Relaxed point defects in BeSiN2 (Pna21)

Each is one defect in a periodic cell, named by the atoms that it adds and removes. Nearby atoms may have rearranged, and its site needn't be the most stable one. Unless it was free, the lattice is the bulk crystal's, which may come from another functional.

One N vacancy (Be32N63Si32, charge +3), loosely relaxed in r2SCAN+rVV10:
127
Lattice="0 5.734 -9.3355 0 -5.734 -9.3355 -9.9306 5.734 0" pbc="T T T"
N -2.075 2.133 -16.909
N -4.563 3.566 -16.916
N -7.054 5.044 -16.914
N -9.475 6.513 -16.927
Be -0.433 -0.788 -16.316
Si -2.967 0.686 -16.337
Si -5.4 2.161 -16.33
Be -7.857 3.593 -16.324
Si -0.6 1.823 -16.193
N -2.87 0.708 -14.598
N -5.363 2.165 -14.585
N -0.387 2.17 -14.579
N -2.908 3.595 -14.56
N -5.382 5.002 -14.565
N -7.841 6.441 -14.581
N -0.417 -0.728 -14.535
N -7.871 3.606 -14.529
Si -2.077 -0.719 -13.997
Be -4.565 0.724 -13.991
Be -7.023 2.146 -13.999
Be -2.129 2.162 -13.96
Si -9.495 3.595 -13.968
Si -4.553 3.583 -13.994
Si -7.01 5.024 -13.999
Be -9.476 6.435 -13.963
N -2.099 -0.695 -12.254
N -7.052 5.041 -12.253
N -2.087 5.029 -12.251
N -9.534 9.304 -12.278
N -4.543 0.728 -12.23
N -7.013 2.119 -12.236
N -2.063 2.133 -12.226
N -4.572 3.567 -12.248
N -9.508 6.481 -12.231
N -4.561 6.46 -12.228
N -7.029 7.871 -12.229
N -9.549 3.55 -12.129
Si -0.487 -3.697 -11.733
Be -2.912 -2.15 -11.665
Be -5.371 -0.724 -11.656
Be -0.486 -0.609 -11.729
Si -7.859 0.706 -11.665
Si -2.917 0.723 -11.655
Si -5.372 2.142 -11.661
Si -0.426 2.167 -11.663
Be -7.718 3.569 -11.728
Be -2.901 3.583 -11.656
Be -5.371 5.016 -11.658
Si -7.864 6.462 -11.658
Si -9.494 3.614 -10.096
N -0.41 -3.585 -9.97
N -2.896 -2.136 -9.889
N -5.383 -0.733 -9.892
N -0.425 -0.693 -9.903
N -7.843 0.707 -9.918
N -2.87 0.699 -9.909
N -5.358 2.163 -9.914
N -0.39 2.176 -9.918
N -7.834 3.593 -9.912
N -2.901 3.601 -9.889
N -5.392 5.001 -9.887
N -0.416 5.011 -9.896
N -7.85 6.434 -9.91
N -2.878 6.437 -9.919
N -5.363 7.9 -9.915
N -7.867 9.339 -9.893
Be -2.08 -3.582 -9.362
Be -9.504 0.726 -9.369
Si -4.546 -2.151 -9.331
Si -7.02 -0.717 -9.332
Si -2.067 -0.721 -9.331
Be -4.552 0.714 -9.337
Be -7.024 2.138 -9.338
Be -2.067 2.155 -9.33
Si -4.541 3.584 -9.335
Si -7.026 5.027 -9.333
Si -2.059 5.017 -9.342
Be -9.51 6.477 -9.329
Be -4.565 6.454 -9.342
Be -7.035 7.893 -9.328
Si -9.502 9.328 -9.338
N -2.06 -0.701 -7.576
N -4.538 0.72 -7.569
N -7.01 2.154 -7.558
N -4.567 3.571 -7.581
N -7.082 5.022 -7.583
N -2.081 5.045 -7.58
N -4.574 6.467 -7.569
N -7.04 7.871 -7.553
N -9.532 9.319 -7.579
N -2.058 2.139 -7.548
N -9.523 6.482 -7.544
Be -2.913 -2.136 -6.977
Be -5.373 -0.725 -6.994
Si -7.835 0.73 -6.984
Si -2.917 0.729 -6.996
Si -5.346 2.135 -6.998
Si -0.427 2.193 -6.978
Be -2.901 3.583 -6.992
Be -5.354 5.02 -6.988
Si -7.872 6.461 -6.983
Be -0.574 -0.409 -6.881
Be -7.474 3.593 -6.868
N -0.426 -0.739 -5.258
N -2.874 0.696 -5.255
N -5.356 2.165 -5.252
N -0.388 2.184 -5.216
N -7.86 3.608 -5.247
N -2.906 3.604 -5.23
N -5.386 5 -5.229
N -7.843 6.436 -5.244
Si -2.081 -0.724 -4.652
Be -4.557 0.714 -4.657
Be -2.096 2.149 -4.671
Si -9.493 3.6 -4.678
Si -4.542 3.583 -4.656
Be -9.494 6.456 -4.665
Be -7.017 2.135 -4.644
Si -7.011 5.038 -4.645
N -2.1 2.117 -2.916
N -4.571 3.566 -2.913
N -7.049 5.026 -2.912
N -9.5 6.431 -2.92
Be -0.413 -0.741 -2.331
Si -2.935 0.699 -2.331
Si -5.39 2.151 -2.325
Be -7.853 3.584 -2.324

One N vacancy (Be32N63Si32, charge -3), loosely relaxed in r2SCAN+rVV10:
127
Lattice="0 5.734 -9.3355 0 -5.734 -9.3355 -9.9306 5.734 0" pbc="T T T"
N -9.536 6.441 -16.954
N -2.043 2.189 -16.928
N -4.597 3.57 -16.919
N -7.067 5.053 -16.908
Be -0.4 -0.655 -16.365
Si -2.829 0.79 -16.356
Si -5.388 2.139 -16.34
Be -7.868 3.599 -16.347
N -0.421 -0.734 -14.577
N -2.878 0.711 -14.595
N -5.359 2.173 -14.588
N -7.871 3.605 -14.573
N -2.906 3.621 -14.554
N -5.392 5.008 -14.561
N -7.843 6.456 -14.589
N -0.433 2.123 -14.513
Si -2.051 -0.694 -14.018
Be -4.528 0.726 -14.013
Be -7.038 2.152 -14.008
Be -2.027 2.153 -14.024
Si -9.515 3.595 -14.022
Si -4.539 3.593 -14.009
Si -7.04 5.037 -14.021
Be -9.542 6.492 -14.025
N -2.091 -0.697 -12.266
N -9.543 3.562 -12.281
N -4.579 3.573 -12.257
N -7.059 5.033 -12.264
N -9.521 9.317 -12.296
N -4.536 0.737 -12.227
N -7.023 2.136 -12.237
N -2.074 2.142 -12.215
N -2.112 5.034 -12.234
N -9.507 6.452 -12.22
N -4.554 6.469 -12.222
N -7.024 7.855 -12.206
Si -0.431 -3.596 -11.704
Be -2.891 -2.144 -11.667
Si -7.87 0.725 -11.659
Si -2.892 0.722 -11.662
Si -5.386 2.151 -11.671
Si -0.406 2.171 -11.721
Be -7.881 3.584 -11.659
Be -2.897 3.582 -11.659
Be -5.394 5.012 -11.661
Si -7.881 6.441 -11.659
Be -5.377 -0.71 -11.649
Be -0.402 -0.73 -11.649
N -0.446 -3.64 -10.012
N -2.913 -2.128 -9.911
N -0.417 -0.77 -9.904
N -5.39 -0.734 -9.885
N -7.837 0.703 -9.928
N -2.87 0.689 -9.918
N -5.347 2.164 -9.928
N -0.39 2.153 -9.942
N -7.887 3.578 -9.919
N -2.91 3.599 -9.892
N -5.408 4.988 -9.884
N -0.431 4.975 -9.923
N -7.844 6.416 -9.911
N -2.9 6.423 -9.922
N -5.361 7.901 -9.912
N -7.868 9.335 -9.892
Be -2.049 -3.589 -9.301
Si -4.539 -2.147 -9.322
Si -7.038 -0.707 -9.311
Si -2.038 -0.737 -9.317
Be -9.551 0.72 -9.311
Be -4.544 0.712 -9.326
Be -2.061 2.14 -9.344
Be -7.048 2.153 -9.322
Si -4.545 3.582 -9.327
Si -7.066 4.971 -9.319
Si -2.057 5.02 -9.335
Be -9.535 6.406 -9.337
Be -4.559 6.445 -9.315
Be -7.047 7.87 -9.325
Si -9.515 9.307 -9.345
Si -9.561 3.45 -9.232
N -2.137 -0.678 -7.583
N -4.531 0.732 -7.561
N -6.932 2.1 -7.587
N -2.061 2.137 -7.562
N -4.554 3.569 -7.58
N -7.094 4.979 -7.574
N -2.089 5.042 -7.595
N -9.531 6.423 -7.553
N -4.531 6.466 -7.556
N -7.036 7.836 -7.557
N -9.539 9.28 -7.599
Si -0.057 -3.041 -7.13
Be -2.836 -2.169 -7.005
Be -5.401 -0.71 -7.004
Si -2.907 0.722 -6.996
Si -7.955 0.808 -7.018
Si -5.357 2.14 -6.993
Si -0.418 2.128 -7.009
Be -2.88 3.612 -7.005
Be -5.372 5.011 -6.993
Si -7.893 6.404 -6.999
Be -0.516 -0.806 -6.887
Be -7.871 3.391 -6.881
N -0.394 2.171 -5.261
N -2.893 0.713 -5.246
N -5.338 2.168 -5.244
N -2.899 3.613 -5.232
N -5.367 5.014 -5.221
N -7.833 6.428 -5.249
N -0.45 -0.647 -5.143
N -7.779 3.596 -5.141
Si -9.517 3.568 -4.855
Be -4.555 0.723 -4.66
Be -2.077 2.153 -4.676
Si -4.535 3.592 -4.664
Si -2.068 -0.701 -4.64
Be -7.033 2.15 -4.639
Si -7.004 5.022 -4.64
Be -9.522 6.458 -4.649
N -2.079 2.13 -2.927
N -4.576 3.569 -2.915
N -7.032 5.054 -2.896
N -9.493 6.469 -2.913
Be -0.395 -0.741 -2.36
Be -7.885 3.594 -2.354
Si -2.912 0.721 -2.322
Si -5.393 2.151 -2.32

One N vacancy (Be32N63Si32, charge -1), loosely relaxed in r2SCAN+rVV10:
127
Lattice="0 5.734 -9.3355 0 -5.734 -9.3355 -9.9306 5.734 0" pbc="T T T"
N -1.976 2.199 -16.885
N -4.567 3.572 -16.918
N -7.055 5.038 -16.921
N -9.495 6.521 -16.92
Be -0.403 -0.664 -16.351
Si -2.837 0.778 -16.337
Si -5.378 2.148 -16.335
Be -7.857 3.585 -16.343
N -0.42 -0.74 -14.58
N -2.882 0.706 -14.589
N -5.359 2.17 -14.586
N -7.866 3.599 -14.576
N -2.906 3.604 -14.556
N -5.388 5.002 -14.561
N -7.838 6.435 -14.583
N -0.457 2.09 -14.494
Si -2.058 -0.707 -14.017
Be -4.541 0.722 -14.006
Be -2.069 2.133 -13.979
Be -7.036 2.15 -14.002
Si -9.509 3.583 -14.023
Si -4.542 3.587 -13.999
Si -7.03 5.017 -14.002
Be -9.537 6.447 -13.987
N -2.101 -0.695 -12.272
N -9.544 3.562 -12.287
N -7.058 5.026 -12.254
N -2.089 5.034 -12.253
N -9.532 9.304 -12.29
N -4.549 0.737 -12.227
N -7.03 2.135 -12.233
N -2.078 2.139 -12.208
N -4.576 3.571 -12.25
N -9.504 6.46 -12.228
N -4.546 6.463 -12.224
N -7.022 7.853 -12.208
Si -0.43 -3.596 -11.715
Be -2.892 -2.148 -11.675
Be -5.376 -0.714 -11.654
Be -0.42 -0.715 -11.69
Si -7.874 0.722 -11.665
Si -2.909 0.72 -11.665
Si -5.394 2.153 -11.665
Si -0.418 2.158 -11.697
Be -7.885 3.58 -11.663
Be -2.898 3.585 -11.659
Be -5.391 5.014 -11.656
Si -7.875 6.44 -11.658
N -0.431 -3.62 -10.008
N -0.449 -0.704 -9.974
N -2.908 -2.13 -9.905
N -5.387 -0.734 -9.889
N -7.845 0.702 -9.923
N -2.893 0.702 -9.917
N -5.367 2.17 -9.917
N -0.395 2.169 -9.935
N -7.906 3.582 -9.908
N -2.913 3.612 -9.889
N -5.413 4.997 -9.878
N -0.421 4.996 -9.909
N -7.849 6.423 -9.91
N -2.886 6.437 -9.921
N -5.358 7.901 -9.913
N -7.867 9.332 -9.898
Si -2.053 -0.717 -9.353
Be -9.534 6.438 -9.363
Be -2.034 -3.576 -9.32
Si -4.538 -2.149 -9.33
Si -7.031 -0.714 -9.333
Be -9.533 0.74 -9.339
Be -4.558 0.719 -9.332
Be -7.065 2.16 -9.33
Be -2.073 2.153 -9.347
Si -9.608 3.553 -9.324
Si -4.553 3.589 -9.329
Si -7.07 4.978 -9.32
Si -2.056 5.029 -9.337
Be -4.556 6.452 -9.323
Be -7.039 7.871 -9.333
Si -9.51 9.318 -9.349
N -2.069 -0.694 -7.594
N -4.541 0.735 -7.562
N -7.02 2.141 -7.555
N -2.063 2.14 -7.571
N -4.568 3.572 -7.58
N -7.111 4.981 -7.565
N -2.074 5.058 -7.592
N -9.518 6.448 -7.567
N -4.51 6.483 -7.559
N -7.024 7.845 -7.561
N -9.534 9.304 -7.599
Si -0.219 -3.373 -6.971
Be -2.862 -2.155 -6.996
Be -5.381 -0.716 -6.997
Be -0.461 -0.653 -6.97
Si -7.881 0.737 -6.996
Si -2.903 0.723 -7.004
Si -5.383 2.153 -6.995
Si -0.423 2.157 -7.014
Be -2.888 3.608 -7.003
Be -5.364 5.015 -6.987
Si -7.873 6.426 -6.995
Be -7.867 3.486 -6.833
N -2.874 0.697 -5.259
N -0.388 2.159 -5.271
N -0.423 -0.733 -5.235
N -5.344 2.163 -5.248
N -2.901 3.605 -5.239
N -5.372 5.008 -5.223
N -7.834 6.426 -5.249
N -7.79 3.588 -5.133
Si -9.496 3.527 -4.766
Si -2.058 -0.722 -4.662
Be -4.55 0.715 -4.662
Be -2.074 2.149 -4.682
Si -4.535 3.587 -4.664
Be -9.507 6.44 -4.671
Be -7.014 2.134 -4.629
Si -7.002 5.024 -4.633
N -2.076 2.131 -2.929
N -4.574 3.566 -2.916
N -7.038 5.047 -2.894
N -9.501 6.457 -2.925
Be -0.399 -0.732 -2.353
Si -2.903 0.72 -2.332
Si -5.387 2.146 -2.323
Be -7.872 3.585 -2.346

One N vacancy (Be32N63Si32, charge +2, atomic moments summing to 0.5 μB), loosely relaxed in r2SCAN+rVV10:
127
Lattice="0 5.734 -9.3355 0 -5.734 -9.3355 -9.9306 5.734 0" pbc="T T T"
N -2.037 2.102 -16.911
N -4.574 3.572 -16.918
N -7.114 5.046 -16.933
Si -2.91 0.706 -16.316
Si -5.388 2.15 -16.33
Be -7.869 3.575 -16.321
Be -0.597 -1.01 -16.227
N -0.43 -0.745 -14.584
N -2.872 0.702 -14.578
N -5.358 2.166 -14.585
N -0.385 2.167 -14.572
N -7.869 3.602 -14.567
N -2.902 3.597 -14.565
N -5.389 5.001 -14.565
N -7.851 6.438 -14.572
Si -2.077 -0.72 -13.98
Be -4.558 0.72 -13.992
Be -7.026 2.149 -14.005
Be -2.098 2.146 -13.975
Si -9.498 3.57 -13.998
Si -4.544 3.582 -13.996
Si -7.018 5.001 -13.987
Be -9.524 6.443 -13.986
N -9.536 3.577 -12.259
N -4.564 3.572 -12.251
N -7.054 5.036 -12.251
N -2.087 -0.701 -12.244
N -4.543 0.734 -12.225
N -7.018 2.146 -12.239
N -2.062 2.132 -12.225
N -2.084 5.033 -12.249
N -9.513 6.466 -12.235
N -4.546 6.468 -12.227
N -7.028 7.87 -12.225
N -9.535 9.3 -12.243
Si -0.438 -3.563 -11.701
Be -2.902 -2.148 -11.66
Be -5.372 -0.717 -11.663
Be -0.414 -0.713 -11.663
Si -7.842 0.727 -11.706
Si -2.908 0.717 -11.657
Si -0.426 2.144 -11.66
Si -5.378 2.155 -11.669
Be -7.85 3.591 -11.669
Be -2.894 3.584 -11.663
Be -5.371 5.019 -11.663
Si -7.87 6.453 -11.663
N -0.391 -3.574 -9.935
N -2.904 -2.139 -9.888
N -5.395 -0.729 -9.886
N -0.42 -0.741 -9.893
N -7.847 0.711 -9.937
N -2.878 0.698 -9.911
N -5.36 2.168 -9.919
N -0.396 2.162 -9.914
N -7.861 3.603 -9.901
N -2.897 3.601 -9.89
N -5.381 5.004 -9.895
N -0.413 5.002 -9.878
N -7.844 6.435 -9.918
N -2.871 6.435 -9.917
N -5.361 7.9 -9.914
N -7.874 9.334 -9.889
Be -9.517 0.702 -9.774
Be -2.073 -3.59 -9.352
Si -7.035 -0.717 -9.351
Be -7.027 2.164 -9.354
Si -9.495 3.583 -9.361
Si -4.547 -2.15 -9.335
Si -2.061 -0.721 -9.333
Be -4.555 0.72 -9.333
Be -2.073 2.143 -9.329
Si -4.541 3.588 -9.338
Si -7.018 5.024 -9.335
Si -2.066 5.018 -9.34
Be -9.513 6.445 -9.334
Be -4.554 6.455 -9.332
Be -7.032 7.879 -9.33
Si -9.505 9.303 -9.332
N -2.083 -0.707 -7.58
N -4.549 0.73 -7.558
N -2.064 2.124 -7.555
N -7.02 2.16 -7.573
N -9.508 3.557 -7.603
N -4.566 3.572 -7.587
N -7.044 5.038 -7.584
N -2.075 5.031 -7.582
N -9.503 6.452 -7.561
N -4.533 6.473 -7.561
N -7.029 7.874 -7.558
N -9.557 9.289 -7.575
Be -2.915 -2.117 -6.985
Be -5.35 -0.714 -6.98
Be -0.419 -0.693 -6.988
Si -2.909 0.711 -6.992
Si -0.428 2.108 -6.992
Si -5.363 2.158 -6.991
Be -7.835 3.61 -6.989
Be -2.917 3.557 -6.987
Be -5.371 5.021 -6.995
Si -7.861 6.452 -6.996
Si -0.484 -3.437 -6.929
Si -7.749 0.754 -6.941
N -0.418 -0.74 -5.226
N -2.879 0.695 -5.247
N -5.363 2.168 -5.248
N -0.394 2.157 -5.245
N -7.862 3.603 -5.228
N -2.905 3.599 -5.225
N -5.38 5.003 -5.228
N -7.841 6.435 -5.247
Si -2.062 -0.719 -4.66
Be -4.554 0.719 -4.656
Be -2.08 2.144 -4.663
Si -4.545 3.587 -4.656
Si -7.013 5.021 -4.667
Be -9.512 6.447 -4.667
Be -7.025 2.172 -4.642
Si -9.486 3.602 -4.642
N -2.071 2.136 -2.897
N -4.571 3.57 -2.911
N -7.049 5.031 -2.92
N -9.508 6.471 -2.87
Be -0.424 -0.734 -2.358
Si -2.911 0.717 -2.333
Si -5.387 2.15 -2.326
Be -7.854 3.582 -2.326

One N vacancy (Be32N63Si32, charge -2, atomic moments summing to 0.5 μB), loosely relaxed in r2SCAN+rVV10:
127
Lattice="0 5.734 -9.3355 0 -5.734 -9.3355 -9.9306 5.734 0" pbc="T T T"
N -2.01 2.203 -16.919
N -4.584 3.572 -16.919
N -7.061 5.042 -16.917
N -9.51 6.52 -16.931
Be -0.397 -0.636 -16.357
Si -2.826 0.792 -16.349
Si -5.383 2.144 -16.338
Be -7.863 3.588 -16.344
N -0.418 -0.729 -14.58
N -2.873 0.715 -14.594
N -5.358 2.172 -14.587
N -7.868 3.603 -14.574
N -2.905 3.616 -14.555
N -5.391 5.005 -14.56
N -7.838 6.445 -14.589
N -0.428 2.13 -14.537
Si -2.051 -0.696 -14.017
Be -4.53 0.727 -14.011
Be -7.036 2.151 -14.004
Be -2.03 2.152 -14.016
Si -9.512 3.595 -14.024
Si -4.539 3.59 -14.003
Si -7.035 5.027 -14.009
Be -9.541 6.486 -14.022
N -2.091 -0.697 -12.265
N -9.546 3.559 -12.284
N -4.577 3.571 -12.252
N -7.062 5.027 -12.257
N -9.526 9.308 -12.29
N -4.539 0.736 -12.227
N -7.025 2.135 -12.234
N -2.071 2.14 -12.215
N -2.105 5.034 -12.238
N -9.509 6.453 -12.222
N -4.555 6.465 -12.223
N -7.027 7.852 -12.208
Si -0.437 -3.606 -11.729
Be -2.892 -2.146 -11.672
Be -5.375 -0.713 -11.653
Be -0.406 -0.733 -11.656
Si -7.872 0.721 -11.663
Si -2.897 0.721 -11.664
Si -5.388 2.15 -11.667
Si -0.41 2.162 -11.705
Be -7.885 3.578 -11.659
Be -2.897 3.582 -11.659
Be -5.394 5.011 -11.658
Si -7.881 6.438 -11.657
N -0.454 -3.66 -10.038
N -2.913 -2.131 -9.91
N -0.424 -0.771 -9.904
N -5.389 -0.735 -9.888
N -7.841 0.699 -9.926
N -2.874 0.691 -9.917
N -5.355 2.163 -9.921
N -0.391 2.151 -9.933
N -7.901 3.569 -9.905
N -2.91 3.602 -9.889
N -5.415 4.988 -9.881
N -0.425 4.979 -9.913
N -7.849 6.414 -9.908
N -2.9 6.426 -9.922
N -5.362 7.899 -9.913
N -7.868 9.329 -9.895
Be -2.052 -3.589 -9.32
Si -4.54 -2.15 -9.326
Si -7.035 -0.715 -9.326
Si -2.047 -0.734 -9.324
Be -9.544 0.725 -9.325
Be -4.549 0.714 -9.328
Be -2.065 2.144 -9.342
Be -7.054 2.151 -9.321
Si -9.588 3.439 -9.284
Si -4.548 3.584 -9.328
Si -7.071 4.97 -9.319
Si -2.056 5.023 -9.337
Be -9.534 6.406 -9.337
Be -4.559 6.446 -9.318
Be -7.043 7.867 -9.327
Si -9.512 9.306 -9.344
N -2.109 -0.683 -7.582
N -4.54 0.736 -7.561
N -6.983 2.125 -7.563
N -2.062 2.14 -7.564
N -4.561 3.572 -7.58
N -7.094 4.984 -7.569
N -2.077 5.056 -7.594
N -4.516 6.477 -7.557
N -7.031 7.84 -7.558
N -9.536 9.296 -7.596
N -9.528 6.429 -7.548
Si -0.147 -3.142 -7.132
Be -2.85 -2.158 -7.001
Be -5.389 -0.713 -7
Si -2.907 0.724 -6.998
Si -7.909 0.759 -7.01
Si -5.374 2.149 -6.993
Si -0.42 2.142 -7.009
Be -2.882 3.614 -7.003
Be -5.365 5.017 -6.992
Si -7.884 6.414 -6.995
Be -0.481 -0.748 -6.887
Be -7.87 3.475 -6.859
N -2.888 0.709 -5.251
N -0.392 2.171 -5.264
N -0.441 -0.672 -5.163
N -5.342 2.168 -5.245
N -2.9 3.615 -5.236
N -5.368 5.014 -5.222
N -7.831 6.428 -5.248
N -7.789 3.595 -5.141
Si -9.51 3.562 -4.802
Be -4.555 0.721 -4.661
Be -2.081 2.154 -4.682
Si -4.535 3.592 -4.664
Be -9.514 6.453 -4.658
Si -2.067 -0.706 -4.645
Be -7.026 2.145 -4.636
Si -7.002 5.023 -4.637
N -2.085 2.129 -2.937
N -4.576 3.566 -2.916
N -7.034 5.048 -2.895
N -9.493 6.459 -2.924
Be -0.397 -0.738 -2.355
Be -7.879 3.587 -2.35
Si -2.913 0.72 -2.327
Si -5.393 2.148 -2.322

One Si vacancy (Be32N64Si31, charge -4), loosely relaxed in r2SCAN+rVV10:
127
Lattice="0 5.734 -9.3355 0 -5.734 -9.3355 -9.9306 5.734 0" pbc="T T T"
N -2.071 2.145 -16.887
N -4.575 3.573 -16.924
N -7.058 5.033 -16.926
N -9.514 6.462 -16.889
Be -0.404 -0.704 -16.336
Si -2.895 0.734 -16.343
Si -5.388 2.153 -16.343
Be -7.868 3.587 -16.335
N -0.426 -0.748 -14.564
N -2.888 0.694 -14.594
N -0.444 2.098 -14.559
N -5.355 2.173 -14.594
N -7.877 3.603 -14.566
N -2.905 3.611 -14.552
N -5.39 5 -14.569
N -7.839 6.436 -14.599
Si -2.062 -0.716 -13.998
Be -4.547 0.717 -13.997
Be -7.041 2.142 -13.996
Be -2.062 2.133 -13.989
Si -9.518 3.575 -13.963
Si -4.543 3.589 -13.997
Si -7.034 5.022 -13.999
Be -9.534 6.454 -13.99
N -2.117 -0.702 -12.273
N -7.012 2.115 -12.259
N -4.576 3.569 -12.253
N -7.04 5.053 -12.272
N -9.491 6.477 -12.253
N -9.539 9.304 -12.319
N -4.543 0.737 -12.235
N -2.069 2.127 -12.218
N -9.539 3.564 -12.244
N -2.105 5.042 -12.241
N -4.541 6.48 -12.235
N -7.021 7.864 -12.226
Be -2.876 -2.148 -11.66
Be -5.382 -0.71 -11.664
Si -7.88 0.733 -11.663
Si -5.396 2.149 -11.654
Si -0.406 2.158 -11.692
Be -2.893 3.585 -11.655
Si -7.874 6.443 -11.656
Be -0.387 -0.726 -11.569
Si -2.903 0.707 -11.639
Be -7.872 3.58 -11.568
Be -5.387 5.024 -11.643
Si -0.417 -3.564 -11.545
N -0.472 -0.571 -9.969
N -7.702 3.554 -9.968
N -0.516 -3.74 -9.917
N -2.907 -2.123 -9.904
N -5.392 -0.736 -9.895
N -7.836 0.692 -9.926
N -2.923 0.697 -9.902
N -5.317 2.147 -9.923
N -0.392 2.193 -9.942
N -2.904 3.602 -9.893
N -5.366 5.03 -9.884
N -0.424 4.976 -9.907
N -7.822 6.438 -9.923
N -2.927 6.417 -9.913
N -5.356 7.912 -9.92
N -7.871 9.331 -9.902
Si -1.971 -0.726 -9.358
Be -2.067 2.131 -9.355
Si -7.08 4.937 -9.364
Si -2.055 5.029 -9.351
Be -9.544 6.377 -9.366
Be -2.007 -3.57 -9.341
Si -4.523 -2.14 -9.341
Si -7.034 -0.713 -9.345
Be -4.543 0.725 -9.34
Be -9.553 0.79 -9.345
Be -7.106 2.207 -9.349
Si -4.555 3.595 -9.349
Be -4.559 6.438 -9.337
Be -7.04 7.864 -9.344
Si -9.515 9.318 -9.349
N -2.094 -0.706 -7.586
N -4.545 0.733 -7.557
N -7.021 2.126 -7.559
N -2.057 2.132 -7.565
N -4.571 3.567 -7.59
N -7.035 5.039 -7.591
N -2.089 5.04 -7.593
N -9.504 6.483 -7.562
N -4.542 6.475 -7.557
N -7.026 7.87 -7.561
N -9.537 9.306 -7.593
N -9.506 3.608 -7.227
Si -0.399 -3.536 -7.032
Be -2.872 -2.144 -7.007
Be -5.381 -0.715 -7.006
Be -0.391 -0.744 -7.022
Si -7.883 0.731 -7.012
Si -2.896 0.705 -7.014
Si -0.413 2.146 -7.005
Si -5.396 2.15 -7.01
Be -7.898 3.592 -7.032
Be -2.894 3.587 -7.012
Be -5.394 5.021 -7.016
Si -7.873 6.431 -7.019
N -2.887 0.706 -5.257
N -5.351 2.168 -5.257
N -0.397 2.173 -5.26
N -7.835 6.429 -5.263
N -0.444 -0.676 -5.188
N -7.81 3.591 -5.187
N -2.907 3.603 -5.243
N -5.38 5.007 -5.227
Si -9.518 3.573 -4.83
Be -4.549 0.726 -4.665
Be -7.035 2.155 -4.656
Be -2.063 2.151 -4.651
Si -4.542 3.588 -4.67
Si -7.024 5.014 -4.656
Si -2.059 -0.702 -4.65
Be -9.528 6.461 -4.64
N -2.065 2.146 -2.912
N -4.58 3.571 -2.925
N -7.048 5.044 -2.911
N -9.498 6.485 -2.905
Be -0.391 -0.711 -2.353
Be -7.884 3.588 -2.368
Si -2.895 0.742 -2.315
Si -5.39 2.152 -2.328

One Si vacancy (Be32N64Si31, charge -3, atomic moments summing to 0.7 μB), loosely relaxed in r2SCAN+rVV10:
127
Lattice="0 5.734 -9.3355 0 -5.734 -9.3355 -9.9306 5.734 0" pbc="T T T"
N -2.065 2.144 -16.887
N -4.573 3.572 -16.922
N -7.056 5.034 -16.922
N -9.515 6.462 -16.886
Be -0.406 -0.703 -16.338
Si -2.893 0.734 -16.345
Si -5.387 2.153 -16.341
Be -7.867 3.587 -16.335
N -0.425 -0.745 -14.565
N -2.887 0.696 -14.595
N -0.434 2.115 -14.563
N -5.356 2.171 -14.592
N -7.876 3.602 -14.564
N -2.903 3.609 -14.555
N -5.39 5 -14.566
N -7.838 6.438 -14.594
Si -2.061 -0.715 -14.002
Be -4.545 0.717 -13.999
Be -7.04 2.144 -13.997
Be -2.057 2.136 -13.995
Si -9.519 3.577 -13.974
Si -4.538 3.588 -14.002
Si -7.034 5.021 -14.003
Be -9.535 6.459 -13.997
N -2.109 -0.702 -12.272
N -4.577 3.569 -12.255
N -7.048 5.044 -12.265
N -9.492 6.479 -12.253
N -9.537 9.303 -12.297
N -4.541 0.737 -12.232
N -7.018 2.124 -12.248
N -2.069 2.13 -12.221
N -9.538 3.563 -12.244
N -2.103 5.039 -12.245
N -4.544 6.475 -12.233
N -7.021 7.865 -12.225
Be -2.875 -2.151 -11.661
Be -5.379 -0.712 -11.662
Si -7.883 0.725 -11.665
Si -5.393 2.147 -11.666
Si -0.412 2.156 -11.684
Be -2.893 3.586 -11.658
Be -5.386 5.022 -11.657
Si -7.875 6.449 -11.665
Si -0.421 -3.578 -11.558
Be -0.387 -0.722 -11.592
Si -2.898 0.707 -11.645
Be -7.891 3.582 -11.633
N -0.448 -0.574 -9.974
N -7.693 3.563 -9.982
N -0.495 -3.733 -9.922
N -2.9 -2.126 -9.902
N -5.39 -0.738 -9.893
N -7.839 0.692 -9.924
N -2.911 0.697 -9.904
N -5.35 2.161 -9.924
N -0.394 2.189 -9.934
N -2.912 3.601 -9.892
N -5.394 5.01 -9.892
N -0.426 4.973 -9.904
N -7.83 6.446 -9.922
N -2.927 6.414 -9.916
N -5.357 7.911 -9.92
N -7.87 9.335 -9.899
Si -1.969 -0.734 -9.353
Be -2.068 2.134 -9.35
Be -9.543 6.401 -9.355
Be -1.995 -3.568 -9.337
Si -4.52 -2.143 -9.336
Si -7.032 -0.716 -9.339
Be -4.551 0.716 -9.334
Be -9.558 0.779 -9.339
Be -7.111 2.161 -9.322
Si -4.554 3.589 -9.342
Si -7.069 5.003 -9.332
Si -2.056 5.028 -9.349
Be -4.561 6.447 -9.335
Be -7.04 7.879 -9.339
Si -9.515 9.318 -9.343
N -2.089 -0.707 -7.591
N -4.545 0.735 -7.559
N -7.027 2.128 -7.561
N -2.06 2.134 -7.565
N -4.574 3.569 -7.592
N -7.044 5.043 -7.589
N -2.091 5.038 -7.594
N -9.504 6.484 -7.561
N -4.545 6.472 -7.559
N -7.026 7.869 -7.56
N -9.536 9.305 -7.589
N -9.498 3.609 -7.306
Si -0.39 -3.524 -7.037
Be -2.87 -2.146 -7.006
Be -0.38 -0.758 -7.024
Be -5.38 -0.715 -7.003
Si -7.888 0.726 -7.007
Si -2.894 0.703 -7.013
Si -0.417 2.148 -7.003
Si -5.396 2.151 -7.007
Be -7.914 3.591 -7.014
Be -2.894 3.588 -7.009
Be -5.39 5.021 -7.008
Si -7.879 6.443 -7.004
N -2.887 0.704 -5.259
N -5.353 2.168 -5.258
N -0.398 2.17 -5.257
N -7.834 6.43 -5.255
N -0.437 -0.691 -5.192
N -7.822 3.592 -5.185
N -2.908 3.603 -5.241
N -5.381 5.005 -5.227
Si -9.517 3.573 -4.777
Si -2.058 -0.704 -4.655
Be -4.548 0.725 -4.665
Be -2.067 2.149 -4.654
Be -7.034 2.157 -4.656
Si -4.54 3.587 -4.668
Si -7.023 5.014 -4.654
Be -9.529 6.455 -4.645
N -2.065 2.143 -2.914
N -4.577 3.571 -2.921
N -7.044 5.043 -2.908
N -9.499 6.479 -2.91
Be -7.88 3.589 -2.357
Be -0.396 -0.713 -2.347
Si -2.896 0.737 -2.319
Si -5.388 2.152 -2.33
